Relaxed structures: R-3m MgAl2Se4(0001) on F-43m ZnTe(110)

12 cells of MgAl2Se4(0001) on 6 of ZnTe(110), with [2-1-10] along [001]; the film is strained by +4.7% and −3.8% in the plane and +0.1% along its normal. The learned potential PET-MAD placed the film on the substrate, for up to three pairs of terminations. DFT then relaxed up to 6 Å on each side of the interface, with the rest of the substrate held and the rest of the film rigid, and the same atoms of each slab alone.

The interface (48 Al, 24 Mg, 96 Se, 54 Te and 54 Zn atoms), relaxed in r2SCAN+rVV10:
276
Lattice="0 12.1707 0 -12.909 0 0 0 0 57.6" pbc="T T F"
Te -10.761 4.4 7.088
Te -6.458 4.4 7.088
Te -2.155 4.4 7.088
Te -10.761 10.485 7.088
Te -6.458 10.485 7.088
Te -2.155 10.485 7.088
Zn -8.611 5.62 7.816
Zn -4.308 5.62 7.816
Zn -0.005 5.62 7.816
Zn -8.611 11.705 7.816
Zn -4.308 11.705 7.816
Zn -0.005 11.705 7.816
Zn -10.759 3.059 9.349
Zn -6.456 3.059 9.349
Zn -2.153 3.059 9.349
Zn -10.759 9.144 9.349
Zn -6.456 9.144 9.349
Zn -2.153 9.144 9.349
Te -8.609 1.528 9.453
Te -4.306 1.528 9.453
Te -0.003 1.528 9.453
Te -8.609 7.613 9.453
Te -4.306 7.613 9.453
Te -0.003 7.613 9.453
Te -10.757 4.547 11.557
Te -6.454 4.547 11.557
Te -2.151 4.547 11.557
Zn -8.605 6.075 11.6
Zn -4.302 6.075 11.6
Zn 0.001 6.075 11.6
Te -10.757 10.633 11.557
Te -6.454 10.633 11.557
Te -2.151 10.633 11.557
Zn -8.605 12.16 11.6
Zn -4.302 12.16 11.6
Zn 0.001 12.16 11.6
Te -8.606 1.521 13.723
Te -4.303 1.521 13.723
Te 0 1.521 13.723
Zn -10.758 3.043 13.723
Zn -6.455 3.043 13.723
Zn -2.151 3.043 13.723
Te -8.606 7.607 13.723
Te -4.303 7.607 13.723
Te 0 7.607 13.723
Zn -10.758 9.128 13.723
Zn -6.455 9.128 13.723
Zn -2.151 9.128 13.723
Zn -8.606 0 15.874
Zn -4.303 0 15.874
Zn 0 0 15.874
Te -10.758 4.564 15.874
Te -6.455 4.564 15.874
Te -2.151 4.564 15.874
Zn -8.606 6.085 15.874
Zn -4.303 6.085 15.874
Zn 0 6.085 15.874
Te -10.758 10.649 15.874
Te -6.455 10.649 15.874
Te -2.151 10.649 15.874
Te -8.606 1.521 18.026
Te -4.303 1.521 18.026
Te 0 1.521 18.026
Zn -10.758 3.043 18.026
Zn -6.455 3.043 18.026
Zn -2.151 3.043 18.026
Te -8.606 7.607 18.026
Te -4.303 7.607 18.026
Te 0 7.607 18.026
Zn -10.758 9.128 18.026
Zn -6.455 9.128 18.026
Zn -2.151 9.128 18.026
Zn -8.604 6.072 20.148
Zn -4.304 12.158 20.15
Te -10.755 4.548 20.188
Te -6.456 4.547 20.191
Te -2.151 4.549 20.188
Zn -4.304 6.074 20.156
Zn 0.001 6.074 20.155
Te -10.758 10.633 20.19
Te -6.453 10.633 20.192
Te -2.151 10.636 20.184
Zn -12.906 12.16 20.154
Zn -8.605 12.16 20.157
Te -12.898 1.537 22.293
Te -8.605 1.524 22.309
Te -4.313 1.543 22.282
Te -8.602 7.634 22.274
Te -4.301 7.611 22.304
Te -0.004 7.615 22.3
Zn -10.748 3.073 22.399
Zn -6.463 3.074 22.405
Zn -2.151 3.059 22.389
Zn -10.76 9.152 22.398
Zn -6.448 9.157 22.405
Zn -2.154 9.154 22.387
Zn -0.006 5.63 23.949
Zn -8.597 5.664 23.921
Zn -12.894 11.725 23.939
Zn -4.32 11.738 23.929
Zn -4.301 5.629 23.957
Zn -8.607 11.713 23.963
Te -10.737 4.439 24.634
Te -2.153 4.382 24.643
Te -2.16 10.528 24.613
Te -6.469 4.425 24.65
Te -10.757 10.476 24.654
Te -6.449 10.492 24.658
Se -8.335 1.5 28.139
Se -5.104 7.584 28.145
Se -1.881 1.496 28.162
Se -11.591 3.521 28.207
Se -5.095 3.527 28.168
Se -8.345 5.56 28.153
Se -1.884 5.577 28.208
Se -11.569 7.583 28.155
Se -8.349 9.616 28.155
Se -1.884 9.602 28.222
Se -11.583 11.657 28.198
Se -5.098 11.652 28.165
Al -12.607 1.502 29.245
Al -6.133 1.505 29.207
Al -9.368 3.526 29.203
Al -2.904 3.526 29.218
Al -12.589 5.567 29.232
Al -6.136 5.557 29.199
Al -9.367 7.588 29.208
Al -2.921 7.588 29.244
Al -12.586 9.607 29.228
Al -6.141 9.615 29.193
Al -9.364 11.648 29.208
Al -2.905 11.647 29.226
Se -12.326 1.501 31.512
Se -5.872 1.503 31.483
Se -9.094 3.529 31.478
Se -2.638 3.528 31.491
Se -12.32 5.566 31.502
Se -5.87 5.561 31.476
Se -9.097 7.588 31.483
Se -2.648 7.587 31.513
Se -12.317 9.612 31.498
Se -5.869 9.616 31.47
Se -9.095 11.648 31.482
Se -2.641 11.649 31.498
Mg -8.09 1.503 32.922
Mg -1.636 1.503 32.922
Mg -11.318 3.531 32.922
Mg -4.863 3.531 32.922
Mg -8.09 5.56 32.922
Mg -1.636 5.56 32.922
Mg -11.318 7.588 32.922
Mg -4.863 7.588 32.922
Mg -8.09 9.617 32.922
Mg -1.636 9.617 32.922
Mg -11.318 11.645 32.922
Mg -4.863 11.645 32.922
Se -10.316 1.502 34.353
Se -3.861 1.502 34.353
Se -7.088 3.53 34.353
Se -0.634 3.53 34.353
Se -10.316 5.559 34.353
Se -3.861 5.559 34.353
Se -7.088 7.587 34.353
Se -0.634 7.587 34.353
Se -10.316 9.616 34.353
Se -3.861 9.616 34.353
Se -7.088 11.644 34.353
Se -0.634 11.644 34.353
Al -10.197 1.505 36.639
Al -3.743 1.505 36.639
Al -6.97 3.534 36.639
Al -0.516 3.534 36.639
Al -10.197 5.562 36.639
Al -3.743 5.562 36.639
Al -6.97 7.591 36.639
Al -0.516 7.591 36.639
Al -10.197 9.619 36.639
Al -3.743 9.619 36.639
Al -6.97 11.648 36.639
Al -0.516 11.648 36.639
Se -7.996 1.507 37.684
Se -1.541 1.507 37.684
Se -11.223 3.535 37.684
Se -4.769 3.535 37.684
Se -7.996 5.564 37.684
Se -1.541 5.564 37.684
Se -11.223 7.592 37.684
Se -4.769 7.592 37.684
Se -7.996 9.62 37.684
Se -1.541 9.62 37.684
Se -11.223 11.649 37.684
Se -4.769 11.649 37.684
Se -10.329 1.507 41.027
Se -3.875 1.507 41.027
Se -7.102 3.535 41.027
Se -0.647 3.535 41.027
Se -10.329 5.564 41.027
Se -3.875 5.564 41.027
Se -7.102 7.592 41.027
Se -0.647 7.592 41.027
Se -10.329 9.621 41.027
Se -3.875 9.621 41.027
Se -7.102 11.649 41.027
Se -0.647 11.649 41.027
Al -8.127 1.507 42.07
Al -1.672 1.507 42.07
Al -11.354 3.535 42.07
Al -4.9 3.535 42.07
Al -8.127 5.564 42.07
Al -1.672 5.564 42.07
Al -11.354 7.592 42.07
Al -4.9 7.592 42.07
Al -8.127 9.621 42.07
Al -1.672 9.621 42.07
Al -11.354 11.649 42.07
Al -4.9 11.649 42.07
Se -8.016 1.504 44.355
Se -1.562 1.504 44.355
Se -11.244 3.532 44.355
Se -4.789 3.532 44.355
Se -8.016 5.561 44.355
Se -1.562 5.561 44.355
Se -11.244 7.589 44.355
Se -4.789 7.589 44.355
Se -8.016 9.618 44.355
Se -1.562 9.618 44.355
Se -11.244 11.646 44.355
Se -4.789 11.646 44.355
Mg -10.242 1.503 45.785
Mg -3.787 1.503 45.785
Mg -7.015 3.531 45.785
Mg -0.56 3.531 45.785
Mg -10.242 5.56 45.785
Mg -3.787 5.56 45.785
Mg -7.015 7.588 45.785
Mg -0.56 7.588 45.785
Mg -10.242 9.617 45.785
Mg -3.787 9.617 45.785
Mg -7.015 11.645 45.785
Mg -0.56 11.645 45.785
Se -12.462 1.501 47.219
Se -6.008 1.501 47.219
Se -9.235 3.53 47.219
Se -2.78 3.53 47.219
Se -12.462 5.558 47.219
Se -6.008 5.558 47.219
Se -9.235 7.587 47.219
Se -2.78 7.587 47.219
Se -12.462 9.615 47.219
Se -6.008 9.615 47.219
Se -9.235 11.644 47.219
Se -2.78 11.644 47.219
Al -12.146 1.5 49.488
Al -5.691 1.5 49.488
Al -8.918 3.529 49.488
Al -2.464 3.529 49.488
Al -12.146 5.557 49.488
Al -5.691 5.557 49.488
Al -8.918 7.586 49.488
Al -2.464 7.586 49.488
Al -12.146 9.614 49.488
Al -5.691 9.614 49.488
Al -8.918 11.643 49.488
Al -2.464 11.643 49.488
Se -9.945 1.502 50.536
Se -3.49 1.502 50.536
Se -6.717 3.53 50.536
Se -0.263 3.53 50.536
Se -9.945 5.559 50.536
Se -3.49 5.559 50.536
Se -6.717 7.587 50.536
Se -0.263 7.587 50.536
Se -9.945 9.616 50.536
Se -3.49 9.616 50.536
Se -6.717 11.644 50.536
Se -0.263 11.644 50.536

The strained slab of R-3m MgAl2Se4(0001) alone (48 Al, 24 Mg and 96 Se atoms), relaxed in r2SCAN+rVV10:
168
Lattice="0 12.1707 0 -12.909 0 0 0 0 35.84" pbc="T T F"
Se -8.352 1.498 6.74
Se -1.898 1.499 6.741
Se -11.579 3.527 6.741
Se -5.125 3.527 6.741
Se -8.353 5.555 6.74
Se -1.899 5.556 6.739
Se -11.579 7.584 6.741
Se -5.126 7.583 6.739
Se -8.353 9.612 6.74
Se -1.898 9.61 6.738
Se -11.58 11.64 6.741
Se -5.124 11.64 6.74
Al -12.605 1.499 7.789
Al -6.151 1.499 7.789
Al -9.378 3.527 7.79
Al -2.924 3.529 7.789
Al -12.607 5.557 7.789
Al -6.151 5.556 7.789
Al -9.377 7.584 7.789
Al -2.925 7.583 7.789
Al -12.605 9.612 7.789
Al -6.151 9.613 7.788
Al -9.379 11.641 7.789
Al -2.922 11.641 7.789
Se -12.308 1.507 10.059
Se -5.854 1.507 10.059
Se -9.081 3.536 10.059
Se -2.627 3.535 10.058
Se -12.309 5.564 10.059
Se -5.854 5.564 10.059
Se -9.081 7.592 10.059
Se -2.627 7.592 10.059
Se -12.308 9.621 10.059
Se -5.854 9.621 10.059
Se -9.081 11.649 10.059
Se -2.626 11.649 10.059
Mg -8.074 1.509 11.487
Mg -1.62 1.509 11.487
Mg -11.302 3.537 11.487
Mg -4.847 3.537 11.487
Mg -8.074 5.565 11.487
Mg -1.62 5.565 11.487
Mg -11.302 7.594 11.487
Mg -4.847 7.594 11.487
Mg -8.074 9.622 11.487
Mg -1.62 9.622 11.487
Mg -11.302 11.651 11.487
Mg -4.847 11.651 11.487
Se -10.3 1.508 12.919
Se -3.845 1.508 12.919
Se -7.072 3.536 12.919
Se -0.618 3.536 12.919
Se -10.3 5.565 12.919
Se -3.845 5.565 12.919
Se -7.072 7.593 12.919
Se -0.618 7.593 12.919
Se -10.3 9.621 12.919
Se -3.845 9.621 12.919
Se -7.072 11.65 12.919
Se -0.618 11.65 12.919
Al -10.181 1.511 15.204
Al -3.727 1.511 15.204
Al -6.954 3.54 15.204
Al -0.5 3.54 15.204
Al -10.181 5.568 15.204
Al -3.727 5.568 15.204
Al -6.954 7.597 15.204
Al -0.5 7.597 15.204
Al -10.181 9.625 15.204
Al -3.727 9.625 15.204
Al -6.954 11.653 15.204
Al -0.5 11.653 15.204
Se -7.98 1.513 16.25
Se -1.526 1.513 16.25
Se -11.207 3.541 16.25
Se -4.753 3.541 16.25
Se -7.98 5.569 16.25
Se -1.526 5.569 16.25
Se -11.207 7.598 16.25
Se -4.753 7.598 16.25
Se -7.98 9.626 16.25
Se -1.526 9.626 16.25
Se -11.207 11.655 16.25
Se -4.753 11.655 16.25
Se -10.313 1.513 19.593
Se -3.859 1.513 19.593
Se -7.086 3.541 19.593
Se -0.631 3.541 19.593
Se -10.313 5.57 19.593
Se -3.859 5.57 19.593
Se -7.086 7.598 19.593
Se -0.631 7.598 19.593
Se -10.313 9.627 19.593
Se -3.859 9.627 19.593
Se -7.086 11.655 19.593
Se -0.631 11.655 19.593
Al -8.111 1.513 20.635
Al -1.657 1.513 20.635
Al -11.338 3.541 20.635
Al -4.884 3.541 20.635
Al -8.111 5.57 20.635
Al -1.657 5.57 20.635
Al -11.338 7.598 20.635
Al -4.884 7.598 20.635
Al -8.111 9.627 20.635
Al -1.657 9.627 20.635
Al -11.338 11.655 20.635
Al -4.884 11.655 20.635
Se -8 1.51 22.921
Se -1.546 1.51 22.921
Se -11.228 3.538 22.921
Se -4.773 3.538 22.921
Se -8 5.567 22.921
Se -1.546 5.567 22.921
Se -11.228 7.595 22.921
Se -4.773 7.595 22.921
Se -8 9.623 22.921
Se -1.546 9.623 22.921
Se -11.228 11.652 22.921
Se -4.773 11.652 22.921
Mg -10.226 1.509 24.351
Mg -3.771 1.509 24.351
Mg -6.999 3.537 24.351
Mg -0.544 3.537 24.351
Mg -10.226 5.565 24.351
Mg -3.771 5.565 24.351
Mg -6.999 7.594 24.351
Mg -0.544 7.594 24.351
Mg -10.226 9.622 24.351
Mg -3.771 9.622 24.351
Mg -6.999 11.651 24.351
Mg -0.544 11.651 24.351
Se -12.446 1.507 25.784
Se -5.992 1.507 25.784
Se -9.219 3.536 25.784
Se -2.764 3.536 25.784
Se -12.446 5.564 25.784
Se -5.992 5.564 25.784
Se -9.219 7.593 25.784
Se -2.764 7.593 25.784
Se -12.446 9.621 25.784
Se -5.992 9.621 25.784
Se -9.219 11.649 25.784
Se -2.764 11.649 25.784
Al -12.13 1.506 28.054
Al -5.675 1.506 28.054
Al -8.902 3.535 28.054
Al -2.448 3.535 28.054
Al -12.13 5.563 28.054
Al -5.675 5.563 28.054
Al -8.902 7.592 28.054
Al -2.448 7.592 28.054
Al -12.13 9.62 28.054
Al -5.675 9.62 28.054
Al -8.902 11.649 28.054
Al -2.448 11.649 28.054
Se -9.929 1.508 29.102
Se -3.474 1.508 29.102
Se -6.702 3.536 29.102
Se -0.247 3.536 29.102
Se -9.929 5.565 29.102
Se -3.474 5.565 29.102
Se -6.702 7.593 29.102
Se -0.247 7.593 29.102
Se -9.929 9.621 29.102
Se -3.474 9.621 29.102
Se -6.702 11.65 29.102
Se -0.247 11.65 29.102
